Relaxed surfaces of Ba4TeAs2 (Cc)

Miller indices refer to the conventional cell with roughly a = 10.1 Å, b = 14.3 Å, c = 8.7 Å, beta = 125.3°. A slab's termination, or an adsorbate's site, needn't be the most stable one. Unless it was free, the lattice is the bulk crystal's, which may come from another functional.

A (20-1) slab (12 As, 24 Ba and 6 Te atoms), relaxed in r2SCAN+rVV10 with the first 18 atoms held:
42
Lattice="10.0628 0 0 0.0366 10.0628 0 0 0 30.7808" pbc="T T F"
As 7.572 10.006 12.346
Ba 6.773 6.794 12.741
Ba 8.178 3.112 12.97
As 5.062 3.801 13.629
Te 10.07 6.24 13.602
Ba 3.283 6.888 14.298
Ba 1.958 3.185 14.414
As 2.625 10.058 14.881
Ba 5.804 0.783 15.276
Ba 9.517 9.428 15.505
Te 6.382 7.547 16.137
As 8.802 2.483 16.164
Ba 5.722 4.273 16.833
Ba 9.429 5.585 16.949
As 2.554 4.943 17.416
Ba 1.755 1.73 17.811
Ba 3.196 8.111 18.04
Te 5.052 1.176 18.672
Ba 2.754 9.057 8.173
Te 5.212 1.215 8.476
As 9.875 8.831 8.826
Ba 6.883 8.074 9.221
Ba 8.467 1.778 9.258
Ba 0.544 5.857 10.137
As 7.617 4.948 10.19
Ba 4.547 4.289 10.384
As 3.689 7.496 10.913
Te 1.408 2.566 11.025
Ba 4.415 0.565 11.785
Ba 0.641 9.365 11.843
As 0.139 8.798 18.722
Ba 7.13 8.245 19.329
Ba 8.297 1.947 19.655
As 7.5 5.09 20.023
Ba 4.268 4.443 20.213
Ba 0.707 5.765 20.408
Te 1.599 2.513 21.357
As 3.536 7.441 21.385
Ba 0.642 9.404 21.822
Ba 4.542 0.357 21.957
As 7.572 9.553 22.236
Ba 6.425 6.716 22.735

A (010) slab (8 As, 16 Ba and 4 Te atoms), relaxed in r2SCAN+rVV10:
28
Lattice="8.6897 0 0 -2.8469 8.2879 0 0 0 29.9147" pbc="T T F"
Ba 2.517 5.711 8.124
Te 3.967 0.587 8.594
Ba 6.407 3.102 9.198
As 0.711 3.903 9.771
Ba 0.536 0.398 10.384
As 4.857 5.701 10.439
Ba 3.291 2.925 11.379
Ba 1.972 7.301 11.478
As 6.607 1.613 12.295
Ba -1.033 4.783 12.312
As -0.666 8.274 13.198
Ba 4.838 7.008 13.856
Te 2.228 4.72 14.12
Ba 4.661 2 14.929
Ba 0.316 2 14.985
Te 6.572 4.72 15.794
Ba 0.494 7.008 16.058
As 3.679 8.274 16.716
As 2.262 1.613 17.619
Ba 3.311 4.783 17.602
Ba -2.373 7.301 18.437
Ba 7.636 2.925 18.536
Ba 4.881 0.398 19.531
As 0.512 5.701 19.476
As 5.056 3.903 20.144
Ba 2.062 3.102 20.717
Te 8.311 0.587 21.321
Ba -1.828 5.711 21.791

A (20-1) slab (12 As, 24 Ba and 6 Te atoms), relaxed in r2SCAN+rVV10 with the first 19 atoms held:
42
Lattice="10.0628 0 0 0.0366 10.0628 0 0 0 30.8941" pbc="T T F"
Te 1.301 2.548 12.158
As 3.757 7.546 12.185
Ba 0.677 9.337 12.854
Ba 4.348 0.585 12.97
As 7.572 10.006 13.437
Ba 6.773 6.794 13.832
Ba 8.178 3.112 14.061
As 5.062 3.801 14.72
Te 10.07 6.24 14.693
Ba 3.283 6.888 15.389
Ba 1.958 3.185 15.505
As 2.625 10.058 15.972
Ba 5.804 0.783 16.367
Ba 9.517 9.428 16.596
Te 6.382 7.547 17.228
As 8.802 2.483 17.255
Ba 5.722 4.273 17.924
Ba 9.429 5.585 18.04
As 2.554 4.943 18.507
Ba 9.287 6.314 8.064
As 1.996 5.08 8.589
Ba 1.89 1.989 8.818
Ba 3.019 8.072 9.097
Te 5.029 1.039 9.449
As 10.042 9.176 9.518
Ba 8.21 1.931 10.447
Ba 6.959 8.406 10.608
As 7.673 5.2 10.777
Ba 4.507 4.465 11.297
Ba 0.746 5.78 11.451
Ba 1.777 1.843 18.996
Ba 3.178 8.072 19.007
Te 5.042 1.076 19.89
As 0.092 8.979 19.98
Ba 8.377 1.925 20.51
As 7.609 4.973 20.628
Ba 6.829 8.001 20.785
Ba 0.745 5.964 21.473
Ba 4.53 4.252 21.676
As 3.846 7.239 21.986
Te 1.307 2.807 22.351
Ba 2.194 9.718 22.556

A (10-1) slab (12 As, 24 Ba and 6 Te atoms), relaxed in r2SCAN+rVV10 with the first 18 atoms held:
42
Lattice="8.6897 0 0 0 14.2569 0 0 0 28.2319" pbc="T T F"
Ba 7.65 0.059 11.832
Ba 3.305 7.07 11.832
Ba 1.923 2.465 12.044
Ba 6.268 4.664 12.044
Ba 4.608 10.622 12.911
Ba 0.263 10.764 12.911
As 6.49 7.988 13.298
As 2.146 13.397 13.298
Ba 4.713 0.861 14.33
Te 7.974 2.72 14.33
Te 3.629 4.409 14.33
Ba 0.368 6.267 14.33
As 2.187 8.959 14.868
As 6.532 12.426 14.868
Ba 4.728 7.187 15.976
Ba 0.383 14.198 15.976
Ba 7.692 9.593 16.188
Ba 3.347 11.792 16.188
Ba 4.618 9.145 8.246
Ba 7.428 3.373 8.883
Ba 3.07 3.786 8.906
As 5.268 6.263 9.204
As 0.95 1.273 9.316
Te 6.457 11.336 10.117
Ba 3.256 13.49 10.116
Te 2.158 9.937 10.214
Ba 7.844 7.944 10.28
As 5.086 1.94 10.838
As 0.75 5.274 10.948
Ba 1.746 3.398 16.89
As 3.685 0.757 17.418
Ba 5.893 3.449 17.392
As 7.862 6.305 17.756
Ba 1.845 8.267 18.213
Ba 6.318 13.307 18.329
Te 0.674 11.574 18.548
Te 5.001 9.938 18.566
As 8.275 1.8 18.945
As 3.432 5.46 18.88
Ba 1.977 0.079 19.877
Ba 5.78 7.109 19.979
Ba 0.603 4.607 20.074

A (11-2) slab (12 As, 24 Ba and 6 Te atoms), relaxed in r2SCAN+rVV10 with the first 14 atoms held:
42
Lattice="8.7477 0 0 -0.0318 14.2409 0 0 0 27.7446" pbc="T T F"
Ba 0.368 4.381 12.021
Ba 4.814 2.448 12.091
Ba 3.322 10.637 12.519
Ba 7.369 10.656 12.455
Te 0.793 7.972 13.03
As 5.163 13.314 13.051
Ba 7.742 1.059 13.879
As 2.222 2.547 14.066
As 6.57 4.355 14.109
Ba 3.479 6.059 14.11
As 5.179 8.804 14.563
Te 0.718 12.36 14.602
Ba 7.69 6.994 15.724
Ba 3.395 14.173 15.69
Ba 7.3 9.093 8.12
Ba 2.942 11.887 8.154
Ba 1.446 3.424 8.517
Ba 6.186 3.694 8.609
Te 3.869 0.927 8.66
As 8.254 6.104 8.945
As 4.881 9.987 9.772
As 0.474 11.132 9.773
Ba 1.996 8.065 9.857
Ba 6.508 13.285 9.953
As 8.122 1.815 10.346
Te 3.684 5.177 10.37
Ba 1.946 0.022 11.697
Ba 6.304 7.005 11.768
Ba 1.991 9.497 16.138
Ba 6.207 11.517 16.098
Ba 0.46 3.386 17.006
Te 6.747 0.68 17.149
Ba 4.522 3.592 17.082
As 2.335 6.295 17.073
As 8.038 9.658 17.931
As 3.64 11.428 18.075
Ba 5.042 8.373 18.221
Ba 0.704 12.795 18.341
As 2.456 1.364 18.429
Te 6.829 5.399 18.812
Ba 0.649 7.351 19.509
Ba 4.648 13.948 19.636

A (11-1) slab (8 As, 16 Ba and 4 Te atoms), relaxed in r2SCAN+rVV10 with the first 11 atoms held:
28
Lattice="8.6897 0 0 2.9214 8.2454 0 0 0 29.2238" pbc="T T F"
Ba 9.115 1.279 12.311
Ba 10.481 5.087 12.376
Ba 6.152 3.465 13.337
Te 5.053 6.695 13.31
Te 9.398 8.155 14.159
Ba 3.215 1.516 15.093
As 9.337 3.522 15.065
Ba 7.455 5.994 16.055
Ba 3.11 6.116 16.126
As 5.034 3.572 16.911
Ba 7.575 1.484 16.978
Ba 9.038 5.839 8.015
As 6.693 7.749 8.169
Ba 1.6 1.622 8.815
Ba 5.986 1.851 8.903
As 10.885 7.694 9.811
Ba 4.805 5.639 9.86
As 7.933 4.031 10.416
As 3.643 2.587 11.205
Ba 7.676 7.669 11.335
As 5.024 8.191 17.797
As 9.33 6.76 18.416
Ba 1.733 3.579 18.612
Ba 4.677 1.263 19.503
Ba 6.314 5.262 19.5
Te 7.801 2.405 20.355
Ba 2.965 7.465 20.425
Te 3.677 4.211 21.225

A (13-1) slab (12 As, 24 Ba and 6 Te atoms), relaxed in r2SCAN+rVV10 with the first 17 atoms held:
42
Lattice="8.6897 0 0 0.0745 14.3306 0 0 0 27.9351" pbc="T T F"
Ba 1.791 0.833 11.769
Ba 6.226 13.278 11.79
Ba 7.692 3.614 12.023
Ba 3.289 10.712 12.336
As 0.722 12.464 13.315
Te 5.053 1.758 13.381
As 6.532 6.168 13.824
Ba 3.347 4.708 13.931
As 2.146 8.014 13.885
Ba 7.65 9.742 13.953
Te 0.708 2.598 14.846
As 5.108 11.584 14.939
Ba 7.529 14.109 15.408
Ba 3.184 14.18 15.531
Ba 0.383 6.089 15.913
Ba 4.713 7.974 15.891
Ba 1.923 10.755 16.145
Ba 4.761 11.071 8.223
Ba 0.44 3.369 8.407
Te 2.342 9.107 9.179
As 6.759 5.06 9.37
Ba 4.909 2.353 9.573
Ba 0.662 12.151 9.717
As 7.851 0.835 9.883
As 3.646 13.351 9.878
Te 6.634 9.895 10.711
Ba 4.592 6.81 10.794
As 2.26 4.225 10.922
Ba 0.29 7.034 10.986
Ba 6.185 3.611 16.274
As 3.652 5.378 17.538
Te 8.01 8.797 17.672
Ba 2.081 2.632 18.038
Ba 6.297 11.719 17.982
As 0.541 13.631 18.102
As 4.765 0.479 18.246
As 8.162 4.41 18.988
Te 3.776 9.656 19.285
Ba 5.92 6.625 19.386
Ba 1.606 6.881 19.418
Ba 7.286 1.394 19.742
Ba 2.884 12.938 19.894

A (130) slab (12 As, 24 Ba and 6 Te atoms), relaxed in r2SCAN+rVV10 with the first 17 atoms held:
42
Lattice="8.7633 0 0 -0.1471 14.2402 0 0 0 28.0256" pbc="T T F"
Ba 7.012 6.15 11.898
Ba 2.35 8.268 11.861
Ba 0.938 3.61 12.014
Ba 5.418 10.711 12.3
Te 3.654 5.337 13.261
As 7.989 8.901 13.349
Ba 5.6 2.521 13.832
Ba 1.036 11.573 13.791
Te 2.242 0.934 13.856
As 6.518 13.397 13.857
As 8.076 4.45 14.801
As 3.607 9.761 14.837
Ba 1.187 7.106 15.312
Ba 5.568 7.164 15.414
Ba 8.29 1.153 15.975
Ba 4.042 13.275 16.012
Ba 6.731 10.735 16.128
Ba 3.658 10.632 8.281
Ba 8.383 3.735 8.369
Te 6.34 12.274 9.077
As 1.97 2.014 9.416
Ba 3.808 4.617 9.621
Te 5.101 7.993 9.7
Ba 8.258 9.439 9.783
As 0.798 6.297 9.899
Ba 4.19 0.203 10.753
As 6.516 2.862 10.799
As 2.075 11.438 10.771
Ba 8.455 14.225 10.885
Ba 2.596 3.541 16.359
As 5.12 1.694 17.548
Te 0.632 12.563 17.515
Ba 2.523 9.755 17.83
Ba 6.786 4.393 17.909
As 3.915 6.565 18.181
Te 8.286 7.76 18.287
As 0.611 2.588 18.994
As 4.908 11.657 18.987
Ba 2.878 0.296 19.365
Ba 6.963 14.177 19.372
Ba 1.603 5.454 19.889
Ba 5.606 8.714 19.92

A (111) slab (12 As, 24 Ba and 6 Te atoms), relaxed in r2SCAN+rVV10 with the first 18 atoms held:
42
Lattice="8.7477 0 0 0.1052 14.3304 0 0 0 27.7921" pbc="T T F"
Ba 7.716 3.74 11.701
Ba 3.511 10.833 11.661
Ba 1.896 5.985 11.995
Ba 6.329 8.117 12.052
Ba 0.484 14.323 12.611
Ba 4.53 14.258 12.627
As 6.601 11.694 13.131
As 2.236 2.683 13.159
Ba 4.746 4.599 14.133
As 8.097 6.275 14.127
Te 3.652 8.096 14.166
Ba 0.399 9.879 14.164
Te 6.597 1.781 14.652
As 2.254 12.572 14.713
Ba 0.535 3.68 15.756
Ba 4.846 10.917 15.797
Ba 3.354 0.964 16.148
Ba 7.773 13.162 16.091
Ba 4.332 12.578 8.023
Ba 0.33 1.529 8.194
Ba 7.438 6.853 8.625
Ba 3.267 7.211 8.627
As 0.944 4.544 8.993
As 5.353 9.738 8.989
Te 6.285 0.594 9.661
As 2.115 13.666 9.862
Ba 3.463 2.794 10.139
Ba 7.806 11.663 10.113
Te 0.864 8.851 10.43
As 5.182 5.499 10.502
As 3.691 4.336 17.124
Ba 6.17 7.022 17.086
Ba 1.548 7.239 17.132
As 8.151 10.03 17.183
As 5.155 13.404 18.008
Ba 2.125 11.938 18.193
Ba 6.278 2.54 18.319
Te 0.631 0.828 18.359
As 8.22 5.094 18.514
Te 3.895 9.086 18.844
Ba 1.899 3.708 19.637
Ba 6.451 11.059 19.599

A (021) slab (12 As, 24 Ba and 6 Te atoms), relaxed in r2SCAN+rVV10 with the first 19 atoms held:
42
Lattice="10.0628 0 0 -0.0638 10.1402 0 0 0 30.8112" pbc="T T F"
As 2.403 10.033 12.238
Ba 9.361 9.245 12.849
Ba 5.582 0.548 12.931
Te 8.768 2.448 13.507
As 6.143 7.49 13.54
Ba 5.668 4.283 14.178
Ba 9.158 5.839 14.282
Te 2.392 4.975 14.831
Ba 3.144 8.368 15.246
Ba 1.752 1.623 15.465
As 9.992 8.758 16.036
As 4.94 1.152 16.104
Ba 6.821 8.13 16.662
Ba 8.108 1.731 16.777
As 7.448 4.932 17.269
Ba 4.343 4.143 17.88
Ba 0.5 5.586 17.963
Te 3.686 7.486 18.539
As 1.125 2.388 18.571
Ba 1.936 5.074 8.332
Te 3.789 7.882 8.451
As 1.126 2.179 8.794
Ba 4.18 1.099 9.237
Ba 0.624 9.255 9.227
Te 7.39 10.06 9.998
Ba 8.328 3.156 10.108
Ba 6.691 6.78 10.369
As 10.001 6.143 10.893
As 4.976 3.888 10.956
Ba 3.126 6.9 11.708
Ba 1.857 3.03 11.77
Ba 0.649 9.415 19.089
Ba 4.282 0.687 19.577
Ba 6.793 6.444 20.135
Te 7.473 9.854 20.121
Ba 8.157 3.13 20.438
As 4.95 3.932 21.017
As 9.937 5.848 21.269
Ba 1.956 2.929 21.655
Ba 2.946 6.777 21.757
As 2.045 9.847 22.026
Ba 9.429 8.61 22.78

A (22-1) slab (12 As, 24 Ba and 6 Te atoms), relaxed in r2SCAN+rVV10 with the first 17 atoms held:
42
Lattice="8.7477 0 0 0.0734 14.2049 0 0 0 28.1754" pbc="T T F"
Ba 0.609 9.799 12.032
Ba 4.819 11.663 12.012
Ba 1.896 0.003 12.138
Ba 6.245 7.154 12.463
As 3.699 8.959 13.514
As 8.17 12.51 13.458
Ba 6.329 1.024 14.01
Te 0.825 2.728 13.966
As 5.211 4.472 13.997
Ba 1.944 6.263 14.18
As 8.1 8.031 15.067
Te 3.725 13.39 15.053
Ba 1.628 10.681 15.478
Ba 6.33 10.728 15.527
Ba 7.721 4.591 16.144
Ba 3.511 2.726 16.163
Ba 4.871 7.136 16.27
Ba 6.497 2.495 8.256
Ba 7.723 7.044 8.293
Ba 3.042 14.065 8.413
As 5.478 5.366 9.384
As 0.603 1.711 9.457
Te 6.649 9.788 9.726
Ba 3.554 8.383 9.957
As 2.253 11.557 9.974
Ba 7.877 13.069 10.101
As 5.107 0.866 10.632
Te 0.888 6.361 10.865
Ba 3.248 3.646 11.107
Ba 7.47 3.642 11.493
Ba 0.446 0.103 16.601
As 6.618 1.931 17.499
As 2.233 5.283 17.527
As 8.217 11.569 17.939
Ba 0.484 8.12 18.179
Te 3.703 10.041 18.161
Ba 5.303 13.358 18.316
As 2.533 0.957 19.125
Te 6.797 6.037 19.239
Ba 0.306 3.318 19.376
Ba 4.504 3.618 19.472
Ba 1.675 12.192 19.924

A (100) slab (12 As, 24 Ba and 6 Te atoms), relaxed in r2SCAN+rVV10 with the first 14 atoms held:
42
Lattice="8.7633 0 0 0 14.2569 0 0 0 27.7659" pbc="T T F"
Ba 8.388 6.267 12.009
Ba 4.007 7.989 12.009
Ba 5.568 0.059 12.529
Ba 1.187 14.198 12.529
Te 8.036 2.72 13.034
Te 3.654 11.537 13.034
Ba 5.32 4.664 13.905
Ba 0.938 9.593 13.905
As 2.196 6.269 14.102
As 6.577 7.988 14.102
As 3.695 1.83 14.573
As 8.076 12.426 14.573
Ba 1.219 3.635 15.757
Ba 5.6 10.622 15.757
Ba 1.364 1.207 8.075
Ba 5.746 13.049 8.075
Ba 2.756 6.978 8.617
Ba 7.137 7.279 8.617
Te 0.481 4.446 8.684
Te 4.863 9.81 8.684
As 3.777 0.571 9.836
Ba 6.495 2.674 9.849
Ba 2.113 11.583 9.849
As 8.158 13.686 9.836
As 5.056 5.469 10.335
As 0.675 8.788 10.335
Ba 2.553 3.568 11.736
Ba 6.935 10.689 11.736
Ba 6.932 0.897 16.101
Ba 2.55 13.36 16.101
Te 6.531 4.306 17.125
Ba 4.184 7.026 17.103
Ba 8.565 7.231 17.103
Te 2.15 9.951 17.125
As 0.792 0.911 18.028
As 5.174 13.346 18.028
Ba 3.78 2.222 18.282
Ba 8.162 12.035 18.282
As 2.071 5.061 18.511
As 6.453 9.196 18.511
Ba 8.575 3.364 19.653
Ba 4.194 10.892 19.653

A (31-2) slab (16 As, 32 Ba and 8 Te atoms), relaxed in r2SCAN+rVV10 with the first 23 atoms held:
56
Lattice="10.0628 0 0 4.9446 15.8925 0 0 0 27.6541" pbc="T T F"
As 6.243 3.969 11.533
Ba 5.582 13.929 11.515
Ba 3.163 2.059 11.595
Ba 10.75 9.927 11.569
As 10.058 1.239 11.934
Ba 6.921 7.135 11.903
As 12.529 13.065 11.92
Ba 9.425 13.399 12.86
Te 3.787 8.716 13.102
Ba 9.259 4.158 13.334
As 5.111 0.381 14.32
Te 2.493 4.408 14.326
Ba 13.271 15.401 14.444
Ba 6.834 10.316 14.497
Ba 10.664 7.574 14.726
As 6.206 13.506 14.743
Ba 5.769 3.572 14.779
Ba 13.189 11.596 14.806
Ba 1.94 0.779 15.113
As 7.548 6.71 15.13
As 10.021 10.776 15.145
Ba 4.444 7.043 16.07
Te 8.868 2.36 16.312
Te 7.698 1.35 7.852
Ba 12.256 7.145 7.948
Ba 8.172 12.324 8.204
Ba 0.956 0.481 8.276
Ba 5.434 4.067 8.348
As 5.212 13.213 8.343
As 10.953 10.279 8.37
Ba 12.155 13.54 8.587
Ba 8.371 8.32 8.713
As 2.352 3.758 8.869
As 5.207 7.37 8.905
Ba 9.387 3.773 9.702
Ba 4.221 10.437 9.735
Te 8.9 15.109 9.856
As 10.054 6.744 11.089
Ba 6.921 0.752 11.156
Te 7.443 10.715 11.17
Ba 3.256 5.865 11.254
Ba 9.226 13.681 16.619
Ba 2.055 3.917 17.717
Ba 8.188 9.083 17.741
As 4.854 9.766 17.652
Ba 8.202 5.286 17.826
Te 12.599 14.102 17.779
Ba 5.465 1.268 17.858
Ba 5.806 12.852 18.014
As 11.1 7.114 18.112
As 2.41 0.437 18.247
Ba 11.687 10.509 18.175
As 5.101 4.599 18.263
Ba 9.627 0.647 19.086
Te 8.781 11.839 19.479
Ba 3.845 7.27 19.637

A (20-3) slab (16 As, 32 Ba and 8 Te atoms), relaxed in r2SCAN+rVV10 with the first 28 atoms held:
56
Lattice="14.241 0 0 7.1046 12.3422 0 0 0 29.0389" pbc="T T F"
As 13.322 5.589 11.939
As 16.802 8.723 11.906
Te 12.378 10.299 11.917
Ba 10.659 3.316 12.111
Ba 4.38 1.538 12.281
Ba 14.152 0.016 12.376
Ba 6.071 7.545 12.37
Te 7.97 1.467 13.377
As 4.36 4.635 13.4
As 8.812 6.088 13.367
Ba 15.302 3.461 13.572
Ba 17.734 11.248 13.742
Ba 14.185 8.134 13.837
Ba 9.542 9.717 13.83
As 2.542 0.477 14.827
Te 12.358 2.053 14.837
As 6.166 9.685 14.86
Ba 17.744 7.413 15.032
Ba 11.465 5.635 15.202
Ba 6.996 4.113 15.297
Ba 13.156 11.642 15.291
Te 15.055 5.563 16.298
As 11.445 8.732 16.32
As 15.897 10.184 16.288
Ba 8.146 7.557 16.493
Ba 3.473 3.003 16.663
Ba 9.522 1.471 16.751
Ba 21.27 12.231 16.758
Ba 9.304 1.778 8.087
Ba 4.029 3.234 8.084
Te 5.047 6.304 8.912
As 6.208 1.316 9.13
As 10.036 4.451 9.175
Ba 10.582 11.738 9.364
Ba 13.128 3.33 9.48
Ba 18.903 9.719 9.546
As 1.89 2.151 10.261
As 11.324 0.46 10.41
Te 8.059 9.682 10.448
Ba 7.149 4.226 10.795
Ba 10.672 7.109 10.789
Ba 15.24 11.564 10.798
Ba 16.57 5.753 10.949
As 9.601 4.544 17.551
Te 5.179 6.051 17.744
As 6.305 1.31 17.907
Ba 13.933 8.156 17.927
Ba 18.902 9.556 17.941
Ba 10.509 11.665 18.143
Ba 12.819 3.288 18.249
As 1.379 1.792 18.921
As 11.372 0.294 19.125
Ba 15.488 11.639 19.239
Te 7.861 9.698 19.252
Ba 7.234 4.015 19.422
Ba 14.004 0.066 20.846
